Relaxed structures from a DFT study of an O vacancy holding one H in amorphous In-Hf oxide (In:Hf = 5:1)

They can include metastable forms and reference structures, such as a clean host or a free molecule. Learned potentials proposed many of the starting structures, and made any amorphous part.

A periodic cell (HHf10In50O94, charge +1), relaxed in r2SCAN:
155
Lattice="12.7366 0 0 0 12.7366 0 0 0 12.7366" pbc="T T T"
In 9.002 0.388 0.076
O 4.878 11.096 0.134
O 12.712 8.815 0.2
O 0.549 11.648 0.241
O 5.758 4.202 0.344
O 1.864 1.986 0.363
In 4.688 8.518 0.441
In 9.973 3.913 0.58
In 7.044 5.944 0.727
In 3.599 4.822 0.844
O 11.3 6.041 0.889
O 4.894 6.547 0.943
O 2.872 9.378 0.895
O 8.842 7.115 0.987
In 8.495 9.171 0.982
O 10.174 11.763 1.082
In 6.783 2.657 1.216
O 1.417 4.815 1.2
O 5.142 1.139 1.362
In 0.286 2.845 1.506
Hf 6.11 12.132 1.469
O 8.239 4.338 1.679
In 1.324 8.171 1.701
O 7.708 0.76 1.9
O 2.786 12.035 1.944
O 10.986 2.734 1.987
In 3.132 1.417 2.057
O 7.653 10.718 2.194
O 10.199 9.204 2.333
In 0.575 11.872 2.326
O 3.488 3.489 2.454
O 2.784 6.87 2.627
O 5.052 8.978 2.65
In 10.686 7.123 2.693
O 0.96 1.12 2.756
O 6.832 6.245 2.907
O 1.258 9.91 3.027
In 3.41 10.29 2.962
Hf 9.644 11.112 2.99
O 0.082 7.246 3.131
In 4.9 6.949 3.288
O 5.324 11.578 3.302
O 6.543 3.133 3.354
In 1.446 5.457 3.406
O 0.416 3.639 3.547
O 11.681 11.251 3.602
Hf 7.975 4.808 3.802
O 9.972 5.488 3.777
In 7.917 1.418 3.924
In 11.024 3.386 3.998
In 6.513 9.902 4.08
In 4.645 3.275 4.196
O 9.392 12.686 4.237
O 3.438 1.423 4.328
O 9.005 3.065 4.341
In 12.502 9.32 4.364
O 4.431 5.372 4.524
O 8.539 10.079 4.482
In 1.115 1.776 4.748
O 10.931 8.064 4.786
O 3.287 10.61 5.043
O 11.746 1.779 5.143
O 5.799 8.133 5.138
O 6.385 0.893 5.242
In 4.601 12.444 5.172
O 1.876 4.953 5.415
In 11.128 12.588 5.504
O 8.693 7.217 5.553
O 7.253 4.892 5.693
O 0.611 12.643 5.837
O 11.257 4.299 5.934
Hf 9.488 9.091 5.895
In 10.497 6.233 6.002
O 3.121 7.475 6.084
O 5.812 10.828 6.096
O 10.82 10.627 6.217
In 4.344 9.16 6.341
O 0.592 9.461 6.272
O 4.484 3.483 6.378
Hf 3.63 5.541 6.364
In 6.941 6.892 6.537
In 1.903 11.248 6.648
O 1.554 2.402 6.785
In 0.508 4.4 6.91
O 12.518 6.429 7.004
O 3.501 12.633 7.004
In 7.231 0.783 7.097
O 8.178 2.576 7.272
In 1.438 7.752 7.271
O 8.014 9.209 7.278
In 3.542 1.928 7.385
In 6.426 3.855 7.351
O 5.36 5.84 7.419
In 10.089 3.291 7.458
O 10.787 0.569 7.642
O 10.476 8.127 7.617
In 0.114 1.077 7.791
O 2.737 9.638 7.783
In 11.973 9.981 7.915
O 9.707 5.384 7.982
O 2.203 5.564 8.038
O 5.61 1.601 8.135
In 6.6 10.561 8.068
O 12.085 3.05 8.154
O 5.258 8.895 8.318
O 7.979 12.097 8.281
O 0.561 11.712 8.419
O 7.595 6.965 8.689
In 11.559 6.702 8.931
O 0.307 8.39 9.018
Hf 8.943 8.689 9.033
O 10.246 10.201 9.068
In 9.988 12.213 9.254
O 7.071 4.043 9.423
O 3.318 2.216 9.459
H 11.886 5.052 9.511
In 3.695 9.927 9.558
O 9.704 3.354 9.708
Hf 8.639 5.383 9.813
In 5.838 7.322 9.814
O 5.224 11.451 9.815
In 4.803 0.785 9.985
O 4.569 5.751 10.042
O 7.485 9.722 9.976
O 0.459 1.456 10.104
In 2.599 5.367 10.097
O 9.727 7.199 10.132
In 11.801 3.211 10.246
In 8.044 2.258 10.419
In 0.76 12.106 10.534
O 9.132 0.549 10.727
O 1.073 4.036 10.668
O 2.012 10.24 10.833
O 11.521 11.678 10.826
In 5.541 4.173 10.992
O 4.791 8.861 11.019
O 6.052 2.027 11.075
Hf 2.142 2.301 11.14
O 12.065 6.899 11.127
In 0.898 8.403 11.094
O 2.814 0.17 11.15
O 7.033 6.08 11.23
Hf 6.332 10.48 11.43
O 2 6.709 11.619
O 3.461 3.869 11.654
O 9.527 5.223 11.661
O 9.905 9.14 12.134
Hf 10.273 7.079 12.161
O 11.857 3.533 12.32
In 0.28 5.415 12.314
O 7.309 11.872 12.446
O 8.518 2.423 12.544
In 11.444 10.535 12.566
O 6.715 8.963 12.707
In 2.731 11.329 12.662

A periodic cell (HHf10In50O94, charge +1), relaxed in HSE06:
155
Lattice="12.7366 0 0 0 12.7366 0 0 0 12.7366" pbc="T T T"
In 8.984 0.361 0.085
O 4.859 11.104 0.134
O 0.013 8.81 0.196
O 5.772 4.183 0.317
O 0.527 11.619 0.306
O 1.869 2.02 0.379
In 4.685 8.504 0.455
In 9.975 3.92 0.578
In 7.02 5.929 0.727
In 3.607 4.76 0.796
O 11.283 6.06 0.895
O 4.85 6.524 0.936
O 2.885 9.372 0.919
O 8.786 7.115 0.952
In 8.483 9.165 0.977
O 10.159 11.744 1.081
In 6.781 2.65 1.227
O 1.438 4.853 1.186
O 5.146 1.13 1.356
In 0.315 2.879 1.519
Hf 6.102 12.12 1.469
O 8.231 4.336 1.662
In 1.316 8.201 1.73
O 7.697 0.753 1.902
O 11.028 2.8 1.986
O 2.788 12.024 1.958
In 3.141 1.401 2.061
O 7.657 10.711 2.186
O 3.516 3.469 2.416
O 10.168 9.175 2.351
In 0.583 11.88 2.358
O 2.758 6.94 2.7
In 10.697 7.122 2.706
O 5.049 8.963 2.669
O 0.977 1.127 2.765
O 6.794 6.213 2.898
In 3.413 10.283 2.977
Hf 9.633 11.09 2.989
O 0.068 7.255 3.13
O 1.258 9.919 3.059
In 4.875 6.934 3.285
O 5.329 11.558 3.309
O 6.538 3.114 3.355
In 1.439 5.493 3.412
O 0.435 3.66 3.548
O 11.676 11.242 3.592
Hf 7.972 4.789 3.78
O 9.954 5.509 3.779
In 7.936 1.402 3.913
In 11.036 3.401 4.003
In 6.497 9.888 4.098
In 4.637 3.288 4.172
O 9.403 12.671 4.232
O 3.472 1.426 4.311
O 9.016 3.056 4.274
In 12.485 9.346 4.378
O 4.397 5.367 4.522
O 8.517 10.064 4.483
In 1.101 1.774 4.745
O 10.94 8.07 4.807
O 3.3 10.604 5.05
O 11.742 1.777 5.121
O 6.449 0.831 5.24
O 5.785 8.127 5.162
In 4.629 12.445 5.165
O 1.847 5.003 5.414
In 11.128 12.59 5.499
O 8.7 7.228 5.602
O 7.258 4.882 5.676
O 0.608 12.646 5.829
O 11.253 4.327 5.935
Hf 9.484 9.1 5.904
In 10.51 6.258 6.012
O 5.803 10.816 6.111
O 3.126 7.467 6.204
O 10.831 10.625 6.197
O 0.589 9.493 6.272
O 4.476 3.473 6.353
Hf 3.613 5.514 6.383
In 4.342 9.165 6.365
In 6.93 6.863 6.518
In 1.918 11.274 6.637
O 1.538 2.393 6.768
In 0.514 4.405 6.919
O 12.537 6.438 7.034
O 3.513 12.661 6.963
In 7.279 0.808 7.09
O 8.212 2.6 7.224
In 6.43 3.842 7.332
In 1.404 7.803 7.256
O 8.029 9.256 7.291
In 3.526 1.939 7.361
O 5.373 5.804 7.405
In 10.088 3.357 7.479
O 10.805 0.51 7.645
O 10.477 8.143 7.63
In 0.1 1.077 7.788
O 2.743 9.687 7.788
In 11.966 10.011 7.914
O 2.226 5.388 8.034
O 9.722 5.42 8.002
O 5.637 1.654 8.071
O 12.07 3.047 8.139
In 6.601 10.572 8.072
O 5.25 8.919 8.341
O 7.94 12.135 8.325
O 0.57 11.718 8.403
O 7.577 6.992 8.69
In 11.552 6.718 8.943
O 0.301 8.405 9.011
Hf 8.933 8.704 9.034
O 10.238 10.219 9.055
In 9.984 12.214 9.273
O 3.321 2.099 9.447
O 7.095 4.045 9.405
H 11.954 5.067 9.483
In 3.685 9.938 9.569
O 9.725 3.373 9.713
Hf 8.623 5.409 9.817
In 5.818 7.327 9.811
O 5.2 11.478 9.818
In 4.902 0.814 9.903
O 4.563 5.751 10.033
O 7.48 9.742 9.986
O 0.446 1.451 10.085
In 2.604 5.312 10.082
O 9.712 7.215 10.14
In 11.828 3.219 10.237
In 8.101 2.284 10.463
In 0.766 12.091 10.508
O 9.177 0.567 10.748
O 1.092 3.992 10.686
O 2.008 10.207 10.84
O 11.555 11.631 10.824
O 6.098 2.042 11.025
In 5.569 4.19 10.968
O 4.784 8.865 11.023
Hf 2.146 2.245 11.139
O 12.045 6.9 11.131
In 0.893 8.385 11.086
O 2.702 0.128 11.199
O 7.005 6.078 11.222
Hf 6.301 10.482 11.432
O 1.973 6.676 11.543
O 3.495 3.821 11.608
O 9.498 5.226 11.663
Hf 10.252 7.075 12.172
O 9.922 9.139 12.17
O 11.847 3.57 12.302
In 0.278 5.42 12.301
O 7.286 11.879 12.439
O 8.534 2.401 12.575
In 11.461 10.527 12.581
O 6.692 8.983 12.722
In 2.695 11.305 12.684

A periodic cell (HHf10In50O94, charge +1), relaxed in r2SCAN:
155
Lattice="12.7366 0 0 0 12.7366 0 0 0 12.7366" pbc="T T T"
In 8.951 0.381 0.092
O 4.808 11.105 0.087
O 1.852 1.882 0.249
O 5.915 4.245 0.186
In 4.68 8.518 0.414
O 0.508 11.514 0.474
In 9.968 3.956 0.612
In 7.101 5.981 0.638
O 2.839 9.347 0.822
In 3.384 5.081 0.916
O 11.316 6.009 0.898
O 4.967 6.564 0.934
O 8.938 7.116 0.881
In 8.502 9.158 0.873
O 10.142 11.705 0.977
In 6.743 2.672 1.166
O 5.128 1.15 1.284
In 0.165 2.594 1.364
Hf 6.051 12.116 1.423
O 1.144 4.477 1.466
In 1.325 7.995 1.461
O 8.249 4.349 1.69
O 7.652 0.749 1.866
In 3.139 1.478 1.946
O 2.806 12.048 1.952
O 10.977 2.779 2.1
O 7.619 10.675 2.15
O 10.116 9.133 2.296
O 3.558 3.544 2.369
O 2.817 6.62 2.562
O 5.039 8.957 2.603
In 0.675 11.808 2.559
O 0.934 1.192 2.694
In 10.592 7.086 2.695
O 6.882 6.268 2.872
O 1.313 9.717 2.941
In 3.404 10.242 2.898
Hf 9.624 11.054 2.873
O 0.073 7.181 3.03
In 4.936 6.926 3.234
O 6.537 3.121 3.338
O 5.337 11.579 3.285
In 1.331 5.373 3.417
O 11.626 10.994 3.521
Hf 7.899 4.753 3.728
O 9.858 5.464 3.774
In 7.941 1.337 3.869
O 9.612 0.041 3.976
In 6.538 9.923 4.044
In 10.982 3.198 4.138
O 3.472 1.467 4.21
In 4.632 3.295 4.158
O 0.335 3.629 4.186
In 12.589 9.081 4.252
O 8.961 3 4.377
O 8.551 10.241 4.512
O 4.663 5.378 4.595
In 1.282 1.666 4.718
O 10.908 8.033 4.776
O 0.811 12.296 4.88
O 3.318 10.575 4.974
O 5.729 8.208 5.095
In 4.615 12.472 5.128
O 6.442 0.862 5.212
In 11.337 12.43 5.173
O 1.995 5.149 5.414
O 8.533 7.471 5.382
O 11.883 1.632 5.558
O 7.639 5.095 5.814
Hf 9.556 9.166 5.861
O 11.01 4.29 5.985
In 9.83 5.995 5.964
O 5.788 10.885 6.123
O 0.538 9.482 6.206
In 4.327 9.245 6.339
O 10.754 10.822 6.306
O 4.641 3.477 6.403
In 0.373 4.285 6.437
Hf 3.739 5.546 6.385
O 3.182 7.474 6.372
In 1.848 11.309 6.417
In 6.901 7.182 6.586
O 1.561 2.372 6.734
O 3.308 0.058 6.765
In 7.185 0.831 7.117
O 8.023 9.242 7.257
O 8.097 2.639 7.393
In 6.567 4.071 7.359
O 5.474 5.917 7.449
In 1.466 7.992 7.397
In 3.564 2.015 7.465
O 0.309 6.197 7.456
O 10.451 8.159 7.549
In 10.079 3.202 7.656
O 2.708 9.836 7.748
In 12.696 1.347 7.766
In 11.922 10.094 7.891
H 1.699 5.396 8.004
O 10.65 1.068 8.056
O 2.605 5.028 8.149
O 9.856 5.434 8.12
In 6.606 10.605 8.071
O 0.474 11.952 8.062
O 5.48 1.307 8.159
O 12.162 3.407 8.214
O 8.005 12.132 8.245
O 5.272 8.877 8.278
O 7.669 7.01 8.672
In 11.538 6.714 8.796
O 0.133 8.565 8.986
Hf 8.966 8.737 9.04
O 10.208 10.291 9.061
In 9.951 12.293 9.286
O 7.081 4.101 9.529
O 3.471 2.357 9.56
In 3.663 9.843 9.562
O 9.739 3.432 9.826
In 5.873 7.318 9.807
O 5.192 11.373 9.79
In 4.766 0.688 10.046
O 0.526 1.534 9.983
Hf 8.641 5.487 9.965
O 7.48 9.74 9.96
O 9.838 7.283 10.134
O 4.604 5.767 10.175
In 0.885 12.132 10.222
In 11.821 3.177 10.279
In 2.568 5.72 10.268
In 8.038 2.315 10.472
O 1.012 4.14 10.711
O 11.68 11.748 10.713
O 9.059 0.561 10.77
O 1.954 10.269 10.781
In 5.349 4.004 10.949
O 12.149 6.486 10.88
In 1.068 8.136 10.931
O 2.793 0.175 11.043
O 4.793 8.828 11.003
O 6.037 1.96 11.079
Hf 2.143 2.418 11.087
O 7.205 6.344 11.21
Hf 6.297 10.47 11.405
O 9.626 5.306 11.709
O 3.337 4.005 11.778
Hf 10.504 7.202 12.124
O 9.93 9.205 12.058
O 11.789 3.349 12.348
In 11.533 10.558 12.44
O 7.256 11.867 12.431
In 0.234 5.26 12.47
O 8.538 2.442 12.583
O 1.929 6.595 12.553
O 12.532 8.571 12.614
In 2.608 11.331 12.646
O 6.695 8.975 12.687

A periodic cell (HHf10In50O94, charge +1), relaxed in HSE06:
155
Lattice="12.7366 0 0 0 12.7366 0 0 0 12.7366" pbc="T T T"
In 8.94 0.353 0.096
O 5.997 4.223 0.148
O 4.804 11.111 0.091
O 1.857 1.909 0.255
In 4.689 8.506 0.423
O 0.52 11.509 0.478
In 9.972 3.941 0.611
In 7.099 5.969 0.633
O 8.897 7.118 0.848
O 2.859 9.339 0.831
In 3.332 5.095 0.918
O 11.31 6.039 0.907
O 4.954 6.545 0.914
In 8.498 9.153 0.853
O 10.138 11.69 0.972
In 6.743 2.658 1.182
O 5.134 1.141 1.285
In 0.181 2.607 1.368
Hf 6.054 12.107 1.428
O 1.123 4.49 1.49
In 1.331 8.003 1.458
O 8.266 4.344 1.681
O 7.646 0.741 1.877
In 3.148 1.477 1.936
O 2.815 12.043 1.95
O 11.01 2.806 2.105
O 7.625 10.663 2.145
O 3.589 3.538 2.323
O 10.104 9.112 2.271
In 0.692 11.814 2.548
O 2.812 6.61 2.571
O 5.031 8.936 2.62
O 0.944 1.197 2.694
In 10.618 7.098 2.725
O 6.855 6.232 2.861
O 1.326 9.724 2.936
In 3.411 10.239 2.902
Hf 9.624 11.021 2.869
O 0.089 7.195 3.034
In 4.926 6.905 3.219
O 6.53 3.107 3.338
O 5.343 11.558 3.294
In 1.312 5.393 3.435
O 11.641 10.999 3.492
Hf 7.909 4.731 3.693
O 9.848 5.491 3.785
In 7.951 1.311 3.875
O 9.606 0.007 3.977
In 4.623 3.308 4.13
In 6.538 9.914 4.053
O 3.478 1.486 4.195
In 11.001 3.153 4.152
O 0.337 3.633 4.217
O 8.976 2.982 4.316
In 12.612 9.109 4.251
O 8.552 10.192 4.502
O 4.616 5.373 4.58
In 1.286 1.654 4.719
O 10.921 8.098 4.741
O 0.82 12.287 4.874
O 3.325 10.563 4.974
O 5.74 8.217 5.113
In 11.347 12.406 5.146
In 4.628 12.465 5.125
O 6.471 0.821 5.216
O 1.962 5.185 5.43
O 11.884 1.597 5.541
O 8.57 7.448 5.462
O 7.644 5.068 5.787
Hf 9.585 9.155 5.873
O 10.989 4.239 6.001
In 9.744 5.881 5.98
O 5.774 10.88 6.139
O 0.546 9.489 6.207
In 4.325 9.244 6.346
O 10.775 10.825 6.305
O 4.636 3.479 6.4
In 0.357 4.289 6.448
Hf 3.727 5.544 6.387
O 3.182 7.476 6.412
In 1.855 11.307 6.412
In 6.9 7.219 6.606
O 3.293 0.076 6.71
O 1.544 2.368 6.729
In 7.17 0.848 7.13
In 6.572 4.081 7.34
O 8.03 9.257 7.267
In 3.555 2.012 7.442
O 8.094 2.65 7.353
O 5.492 5.91 7.399
In 1.453 7.998 7.393
O 0.298 6.202 7.477
O 10.468 8.201 7.58
In 10.076 3.174 7.697
O 2.715 9.844 7.749
In 12.698 1.346 7.775
In 11.923 10.115 7.904
H 1.692 5.418 8.003
O 10.661 1.067 8.075
O 5.448 1.279 8.136
O 2.591 5.045 8.149
O 9.853 5.43 8.131
In 6.61 10.609 8.07
O 0.488 11.963 8.07
O 12.162 3.398 8.222
O 7.987 12.147 8.244
O 5.274 8.887 8.287
O 7.656 7.032 8.681
In 11.527 6.737 8.796
O 0.14 8.582 8.977
Hf 8.969 8.759 9.043
O 10.205 10.323 9.062
In 9.931 12.309 9.294
O 3.43 2.321 9.529
O 7.097 4.098 9.513
In 3.664 9.851 9.559
O 9.75 3.416 9.843
In 5.872 7.334 9.824
O 5.176 11.386 9.795
In 4.752 0.699 10.032
O 0.521 1.544 9.998
Hf 8.63 5.497 9.966
O 7.477 9.759 9.966
O 4.61 5.766 10.129
O 9.82 7.288 10.135
In 0.89 12.144 10.233
In 11.839 3.191 10.288
In 2.576 5.74 10.261
In 8.044 2.33 10.52
O 1.019 4.154 10.73
O 11.699 11.742 10.719
O 9.044 0.563 10.779
O 1.97 10.279 10.775
In 5.367 4.035 10.946
O 12.128 6.492 10.88
In 1.065 8.131 10.918
O 6.026 1.983 11.027
O 4.788 8.835 11.004
O 2.783 0.179 11.059
Hf 2.149 2.432 11.087
O 7.187 6.341 11.202
Hf 6.276 10.48 11.402
O 9.61 5.297 11.713
O 3.359 4.019 11.765
Hf 10.482 7.191 12.13
O 9.95 9.203 12.067
O 11.793 3.373 12.351
In 11.549 10.556 12.439
O 7.24 11.872 12.433
In 0.223 5.278 12.48
O 8.549 2.412 12.611
O 1.914 6.581 12.595
O 12.575 8.593 12.604
In 2.611 11.315 12.648
O 6.682 8.996 12.692

A periodic cell (HHf10In50O94, charge +1), relaxed in r2SCAN:
155
Lattice="12.7366 0 0 0 12.7366 0 0 0 12.7366" pbc="T T T"
O 12.513 8.584 0.002
In 8.969 0.409 0.121
O 4.846 11.08 0.128
O 1.783 1.891 0.311
O 5.807 4.243 0.348
In 4.728 8.579 0.445
O 0.518 11.459 0.47
In 9.977 3.964 0.611
In 7.092 5.967 0.691
In 3.636 4.84 0.942
O 11.362 6.006 0.867
O 4.944 6.588 0.903
O 8.918 7.113 0.864
In 8.503 9.165 0.896
O 2.868 9.373 0.864
O 10.134 11.707 1.017
In 6.782 2.669 1.209
O 1.361 4.656 1.24
O 5.144 1.146 1.336
Hf 6.082 12.123 1.45
In 0.235 2.746 1.52
In 1.34 8.08 1.535
O 8.266 4.378 1.708
O 7.688 0.751 1.895
In 3.119 1.406 1.964
O 2.811 12.018 1.957
O 10.951 2.757 2.054
O 7.625 10.683 2.15
O 10.111 9.108 2.317
O 3.49 3.454 2.463
O 2.816 6.705 2.489
In 0.653 11.782 2.549
O 5.064 8.957 2.644
O 0.921 1.103 2.681
In 10.661 7.083 2.672
O 6.892 6.275 2.897
In 3.428 10.263 2.944
Hf 9.613 11.037 2.908
O 0.087 7.213 3.047
O 1.334 9.743 3.003
In 4.933 6.923 3.241
O 6.6 3.123 3.346
In 1.397 5.39 3.328
O 5.339 11.572 3.302
O 11.625 10.984 3.537
O 0.401 3.538 3.641
Hf 7.981 4.801 3.816
O 9.976 5.484 3.812
In 7.985 1.387 3.901
O 9.554 12.718 4.044
In 11.054 3.279 4.103
In 6.5 9.904 4.09
O 3.466 1.393 4.233
In 4.692 3.217 4.155
In 12.625 9.122 4.338
O 9.03 3.046 4.406
O 4.517 5.341 4.488
O 8.519 10.128 4.488
In 1.229 1.676 4.669
O 10.953 8.035 4.817
O 3.336 10.559 5.023
O 0.8 12.285 4.973
O 5.765 8.129 5.147
O 6.468 0.85 5.22
In 11.33 12.438 5.194
In 4.62 12.47 5.165
O 1.885 5.084 5.313
O 11.856 1.666 5.437
O 8.694 7.253 5.583
O 7.277 4.948 5.726
Hf 9.493 9.126 5.886
O 11.263 4.291 5.973
In 10.478 6.219 5.985
O 5.794 10.848 6.113
O 4.589 3.44 6.278
Hf 3.668 5.492 6.302
O 0.549 9.488 6.288
O 10.719 10.781 6.268
O 3.119 7.431 6.352
In 4.324 9.168 6.361
In 1.887 11.334 6.484
In 6.925 6.933 6.556
O 1.48 2.286 6.693
In 0.592 4.384 6.799
O 3.412 0.049 6.889
In 7.219 0.872 7.118
O 12.672 6.406 7.173
O 8.16 2.668 7.341
O 8 9.243 7.256
In 3.481 2.095 7.436
In 6.424 3.901 7.389
O 5.35 5.863 7.532
In 1.453 7.952 7.489
In 10.108 3.281 7.583
O 10.451 8.204 7.591
In 12.676 1.324 7.785
O 2.552 4.601 7.816
O 2.715 9.824 7.775
In 11.888 10.125 7.888
O 10.635 1.033 7.979
O 5.572 1.65 8.137
O 9.893 5.458 8.118
In 6.596 10.605 8.061
O 0.473 11.945 8.11
O 12.145 3.393 8.3
O 5.244 8.897 8.312
O 7.922 12.192 8.341
O 7.603 6.998 8.708
In 11.504 6.768 8.867
Hf 8.917 8.738 9.034
O 10.146 10.312 9.039
O 0.072 8.621 9.05
In 9.934 12.307 9.289
O 3.335 2.2 9.518
O 7.043 4.094 9.489
In 2.347 5.71 9.572
In 3.692 9.908 9.564
In 5.724 7.22 9.73
O 9.7 3.442 9.802
O 5.199 11.458 9.791
Hf 8.619 5.455 9.928
In 4.809 0.785 9.977
O 0.465 1.514 10.024
O 7.481 9.794 9.952
O 9.768 7.286 10.166
In 11.767 3.095 10.325
O 4.303 5.83 10.319
In 0.87 12.147 10.276
In 8.027 2.31 10.468
O 1.096 4.173 10.646
O 11.679 11.665 10.709
O 9.203 0.648 10.811
O 1.965 10.233 10.792
O 12.166 6.58 10.898
In 5.406 4.161 11.008
In 0.898 8.345 10.959
O 4.786 8.847 11.006
O 2.756 0.139 11.115
O 6.037 2.034 11.086
Hf 2.148 2.411 11.149
O 7.009 6.113 11.204
Hf 6.306 10.499 11.4
O 9.588 5.313 11.695
O 3.482 3.738 11.873
H 2.873 6.776 11.98
O 9.932 9.203 12.078
Hf 10.457 7.188 12.151
O 11.836 3.432 12.347
In 0.295 5.28 12.339
O 1.952 6.936 12.252
O 7.268 11.907 12.415
In 11.499 10.575 12.491
O 8.511 2.468 12.587
O 6.731 8.976 12.655
In 2.63 11.331 12.665

A periodic cell (HHf10In50O94, charge +1), relaxed in HSE06:
155
Lattice="12.7366 0 0 0 12.7366 0 0 0 12.7366" pbc="T T T"
In 8.946 0.367 0.115
O 4.827 11.074 0.138
O 1.828 1.984 0.347
O 5.835 4.21 0.31
In 4.704 8.55 0.462
O 0.489 11.426 0.515
In 9.995 3.976 0.607
In 7.068 5.953 0.687
In 3.683 4.674 0.827
O 8.884 7.107 0.84
O 11.357 6.018 0.867
O 4.816 6.528 0.883
In 8.478 9.149 0.892
O 2.863 9.371 0.882
O 10.116 11.698 1.029
In 6.794 2.648 1.207
O 1.448 4.726 1.238
O 5.148 1.128 1.327
In 0.287 2.8 1.547
Hf 6.07 12.1 1.456
In 1.303 8.122 1.559
O 8.263 4.379 1.674
O 7.679 0.738 1.888
In 3.131 1.368 1.985
O 11.01 2.833 2.049
O 2.802 11.995 1.982
O 7.622 10.666 2.147
O 10.08 9.088 2.32
O 3.539 3.417 2.423
O 5.061 8.94 2.644
In 0.642 11.79 2.567
O 0.931 1.108 2.682
O 2.748 6.923 2.685
In 10.655 7.088 2.673
O 6.821 6.239 2.852
Hf 9.598 11.014 2.916
O 0.04 7.239 3.044
O 1.308 9.769 3.025
In 3.41 10.227 2.961
In 4.867 6.904 3.221
O 6.59 3.103 3.329
In 1.423 5.457 3.344
O 5.337 11.545 3.313
O 11.613 10.986 3.545
O 0.438 3.585 3.628
Hf 7.967 4.782 3.773
O 9.937 5.523 3.814
In 7.996 1.376 3.88
In 4.688 3.221 4.138
In 11.072 3.296 4.096
In 6.484 9.881 4.1
O 9.533 12.693 4.054
O 3.474 1.394 4.23
O 9.039 3.048 4.305
In 12.61 9.129 4.353
O 4.473 5.329 4.477
O 8.499 10.098 4.487
In 1.212 1.673 4.666
O 10.948 8.043 4.85
O 3.337 10.54 5.03
O 0.787 12.294 5.004
O 6.508 0.808 5.206
O 5.757 8.126 5.166
In 11.32 12.447 5.187
In 4.638 12.459 5.155
O 1.863 5.117 5.335
O 11.841 1.675 5.355
O 8.693 7.268 5.647
O 7.272 4.94 5.679
Hf 9.492 9.14 5.907
O 11.256 4.306 5.967
In 10.463 6.222 5.98
O 5.781 10.836 6.126
O 4.571 3.428 6.252
Hf 3.662 5.473 6.311
O 0.552 9.486 6.294
O 10.727 10.795 6.268
O 3.139 7.417 6.436
In 4.32 9.162 6.378
In 6.911 6.903 6.536
In 1.897 11.336 6.485
O 1.457 2.272 6.686
In 0.591 4.398 6.807
O 3.429 0.054 6.853
In 7.287 0.889 7.077
O 8.212 2.687 7.247
O 12.676 6.409 7.202
In 6.444 3.877 7.346
O 8.02 9.295 7.284
In 3.468 2.086 7.398
O 5.38 5.813 7.494
In 1.448 7.957 7.498
In 10.136 3.294 7.597
O 10.451 8.231 7.614
In 12.699 1.318 7.831
O 2.556 4.577 7.831
O 2.717 9.837 7.779
In 11.889 10.13 7.883
O 10.662 1.018 7.961
O 5.632 1.722 8.051
O 9.906 5.47 8.124
In 6.59 10.614 8.063
O 0.481 11.939 8.132
O 12.163 3.393 8.29
O 5.234 8.921 8.335
O 7.889 12.221 8.348
O 7.592 7.028 8.72
In 11.504 6.798 8.87
Hf 8.917 8.772 9.049
O 10.156 10.342 9.039
O 0.074 8.632 9.051
In 9.932 12.324 9.286
O 7.114 4.092 9.444
O 3.321 1.995 9.472
In 2.367 5.702 9.583
In 3.674 9.922 9.571
In 5.728 7.255 9.743
O 9.763 3.44 9.8
O 5.178 11.489 9.803
In 4.975 0.828 9.86
Hf 8.633 5.479 9.906
O 0.448 1.518 10.023
O 7.461 9.811 9.964
O 9.765 7.305 10.167
In 11.837 3.155 10.331
O 4.345 5.815 10.252
In 0.832 12.127 10.301
In 8.113 2.346 10.508
O 1.142 4.151 10.68
O 11.655 11.676 10.748
O 9.17 0.618 10.811
O 1.959 10.205 10.797
O 12.158 6.569 10.895
O 6.115 2.063 11.024
In 5.492 4.198 10.954
In 0.885 8.342 10.96
O 4.765 8.854 11.012
Hf 2.176 2.323 11.139
O 2.597 0.112 11.22
O 6.986 6.086 11.203
Hf 6.265 10.488 11.414
O 3.576 3.644 11.743
O 9.581 5.313 11.682
H 2.827 6.806 12.128
O 9.91 9.201 12.093
Hf 10.447 7.186 12.154
O 11.857 3.475 12.35
O 1.894 6.979 12.305
In 0.314 5.297 12.352
O 7.245 11.885 12.424
In 11.477 10.569 12.509
O 8.552 2.44 12.615
O 12.488 8.597 12.724
O 6.694 8.959 12.669
In 2.591 11.305 12.695
